Relaxed surfaces of FCuBaSb (P4/nmm)

Miller indices refer to the conventional cell with roughly a = 4.4 Å, c = 9.4 Å. A slab's termination, or an adsorbate's site, needn't be the most stable one. Unless it was free, the lattice is the bulk crystal's, which may come from another functional.

A (102) slab (8 Ba, 8 Cu, 8 F and 8 Sb atoms), relaxed in r2SCAN+rVV10 with the first 16 atoms held:
32
Lattice="4.4542 0 0 0 12.6834 0 0 0 26.897" pbc="T T F"
Cu 3.341 2.431 11.071
F 3.341 8.773 11.071
Ba 3.341 6.184 11.645
Sb 3.341 12.607 11.725
Sb 1.114 3.375 12.002
Ba 1.114 9.797 12.081
Cu 1.114 0.867 12.656
F 1.114 7.209 12.656
F 3.341 5.644 14.241
Cu 3.341 11.986 14.241
Ba 3.341 3.056 14.816
Sb 3.341 9.478 14.895
Sb 1.114 0.246 15.172
Ba 1.114 6.668 15.252
F 1.114 4.08 15.826
Cu 1.114 10.422 15.826
F 3.341 11.827 8.004
Cu 3.341 5.479 8.459
Sb 3.341 2.989 8.568
Sb 1.114 6.629 8.628
Ba 3.341 9.34 8.579
Ba 1.114 0.264 8.943
Cu 1.114 4.123 9.332
F 1.114 10.338 9.424
F 3.341 2.514 17.473
Cu 3.341 8.73 17.565
Ba 3.341 12.588 17.954
Ba 1.114 3.513 18.318
Sb 3.341 6.224 18.269
Sb 1.114 9.864 18.329
Cu 1.114 7.374 18.438
F 1.114 1.026 18.893

A (114) slab (12 Ba, 12 Cu, 12 F and 12 Sb atoms), relaxed in r2SCAN+rVV10 with the first 16 atoms held:
48
Lattice="6.2992 0 0 0 15.4993 0 0 0 25.4773" pbc="T T F"
Ba 0 10.96 11.569
Sb 0 3.276 11.661
Cu 1.575 5.328 11.821
Cu 4.724 5.328 11.821
F 1.575 13.078 11.821
F 4.724 13.078 11.821
Sb 0 7.38 11.981
Ba 0 15.196 12.073
Ba 3.15 8.4 13.404
Sb 3.15 0.716 13.496
Cu 1.575 2.768 13.656
Cu 4.724 2.768 13.656
F 1.575 10.518 13.656
F 4.724 10.518 13.656
Sb 3.15 4.82 13.816
Ba 3.15 12.636 13.908
Sb 0 8.2 7.638
Ba 0 0.667 8.066
F 1.487 2.681 8.204
F 4.812 2.681 8.204
Sb 0 12.532 8.216
Cu 1.219 10.321 8.497
Cu 5.08 10.321 8.497
Ba 0 4.797 8.609
Sb 3.15 6.114 9.819
Cu 1.319 7.961 9.81
Cu 4.981 7.961 9.81
Ba 3.15 13.421 9.757
F 1.648 0.142 9.902
F 4.651 0.142 9.902
Sb 3.15 9.786 10.01
Ba 3.15 2.378 10.233
Ba 0 5.718 15.244
Sb 0 13.809 15.467
F 1.502 7.954 15.575
F 4.797 7.954 15.575
Cu 1.831 0.135 15.667
Cu 4.468 0.135 15.667
Sb 0 1.982 15.659
Ba 0 10.175 15.72
Ba 3.15 3.299 16.868
Cu 1.931 13.275 16.98
Cu 4.369 13.275 16.98
F 1.663 5.416 17.274
F 4.637 5.416 17.274
Sb 3.15 11.063 17.261
Ba 3.15 7.429 17.411
Sb 3.15 15.396 17.839
